Relaxed structures from a DFT study of N on O's site in amorphous In-Zn oxide (In:Zn = 1:2)

They can include metastable forms and reference structures, such as a clean host or a free molecule. Learned potentials proposed many of the starting structures, and made any amorphous part.

A periodic cell (In24NO83Zn48, charge -1), relaxed in HSE06:
156
Lattice="12.6061 0 0 0 12.6061 0 0 0 12.6061" pbc="T T T"
O 4.768 4.53 0.077
Zn 4.892 8.281 0.225
Zn 4.226 12.478 0.229
O 12.548 8.336 0.303
In 8.083 10.005 0.413
Zn 1.234 11.881 0.434
O 10.223 10.294 0.508
O 9.553 5.038 0.601
Zn 11.713 6.62 0.575
In 11.852 1.525 0.939
O 12.528 4.905 0.87
Zn 8.067 3.823 0.994
O 4.228 1.737 1.115
O 6.139 9.503 1.078
Zn 2.533 2.691 1.189
In 8.649 6.783 1.506
Zn 8.726 0.655 1.55
O 1.215 1.229 1.617
O 7.131 5.42 1.801
O 1.884 7.149 1.758
O 0.766 10.667 1.843
O 7.543 2.2 1.882
O 4.806 7.195 2.049
Zn 11.354 10.957 2.037
O 7.881 11.478 1.966
O 10.66 0.177 2.123
O 10.719 2.778 2.127
In 5.054 5.065 2.059
Zn 1.425 5.292 2.101
Zn 0.708 8.726 2.081
O 4.095 11.809 2.064
Zn 5.908 11.155 2.283
O 2.954 4.204 2.4
O 10.643 6.745 2.369
In 11.036 4.686 2.564
O 8.205 8.342 2.848
Zn 2.489 11.068 2.801
Zn 4.421 1.027 2.932
Zn 3.187 7.536 3.135
In 6.189 8.307 3.161
Zn 8.675 10.238 3.383
Zn 1.328 1.099 3.575
Zn 10.707 1.489 3.621
O 10.694 9.958 3.591
O 0.217 4.908 3.668
O 3.028 9.41 3.691
O 5.336 3.984 3.782
Zn 11.002 8.029 3.764
In 6.85 2.376 3.866
O 0.391 8.23 4.002
O 6.085 10.236 3.987
O 3.015 1.816 4.199
N 5.626 0.772 4.427
O 1.383 11.752 4.378
O 8.989 1.626 4.46
O 12.385 1.745 4.569
In 3.321 3.939 4.602
O 2.831 6.171 4.561
Zn 0.876 6.466 4.711
O 10.349 4.467 4.879
O 5.353 7.822 5.067
In 1.407 9.735 5.116
Zn 4.417 9.687 5.112
O 8.74 10.783 5.243
Zn 6.305 11.751 5.285
In 12.38 3.723 5.445
Zn 9.134 0.106 5.583
O 7.289 3.321 5.699
O 10.569 7.871 5.693
Zn 0.215 0.046 5.79
Zn 9.254 3.126 5.771
Zn 9.676 6.067 5.819
In 10.64 10.111 5.777
In 3.91 0.739 5.869
O 1.769 3.647 6.109
O 4.418 11.312 6.196
In 3.806 6.85 6.296
O 0.178 5.811 6.414
O 7.874 6.453 6.445
O 2.77 8.777 6.365
O 10.954 12.51 6.352
O 4.345 4.624 6.468
In 6.384 5.019 6.472
O 12.565 10.224 6.553
Zn 6.684 8.04 6.676
O 7.512 12.527 6.727
O 1.926 0.509 6.802
Zn 11.621 7.136 7.225
Zn 8.133 10.716 7.216
O 6.517 9.792 7.292
In 7.04 1.814 7.362
O 11.982 2.791 7.426
O 4.888 1.641 7.555
Zn 1.312 2.176 7.649
O 9.138 2.417 7.588
O 5.495 6.801 7.632
Zn 10.668 1.192 7.848
O 10.227 5.796 7.79
O 9.957 10.206 7.847
In 1.472 5.033 7.867
Zn 4.844 10.443 7.946
O 6.551 3.838 8.25
O 2.708 6.661 8.166
Zn 2.06 8.615 8.188
In 4.455 3.573 8.49
Zn 10.979 4.13 8.514
Zn 8.6 6.531 8.486
Zn 2.287 12.148 8.454
O 0.064 8.034 8.607
In 12.039 10.068 8.629
O 2.408 3.44 8.787
O 3.888 9.044 9.117
O 1.456 10.458 9.127
O 8.121 8.213 9.212
O 4.108 11.75 9.241
O 1.436 1.012 9.447
In 4.54 7.12 9.444
O 7.178 1.353 9.534
O 12.593 4.894 9.464
Zn 5.207 0.685 9.64
Zn 9.117 9.732 9.591
O 10.803 0.507 9.729
In 7.851 3.427 9.777
O 4.536 5.132 10.013
O 9.872 3.704 10.142
Zn 12.596 6.79 10.086
O 7.948 5.641 10.244
Zn 2.553 2.194 10.421
O 4.47 2.338 10.367
O 10.959 9.957 10.402
Zn 12.579 0.836 10.539
In 3.094 10.346 10.596
Zn 10.175 2.01 10.947
Zn 7.564 7.583 10.9
O 8.313 10.917 11.047
Zn 7.586 0.162 11.066
Zn 9.656 5.38 11.271
O 1.621 6.122 11.28
O 11.059 6.738 11.288
O 5.693 7.281 11.301
Zn 6.094 5.289 11.37
In 0.341 4.311 11.495
Zn 3.238 4.926 11.467
In 10.359 11.694 11.489
O 11.966 2.478 11.668
O 5.807 0.344 11.808
O 7.156 3.53 11.767
O 2.138 3.33 11.942
O 2.691 11.923 11.86
Zn 10.846 8.735 11.969
O 3.228 8.86 12.033
O 9.194 0.802 12.137
In 5.473 2.44 12.24
O 12.198 12.448 12.183
Zn 1.808 7.661 12.448
O 8.685 8.054 12.424
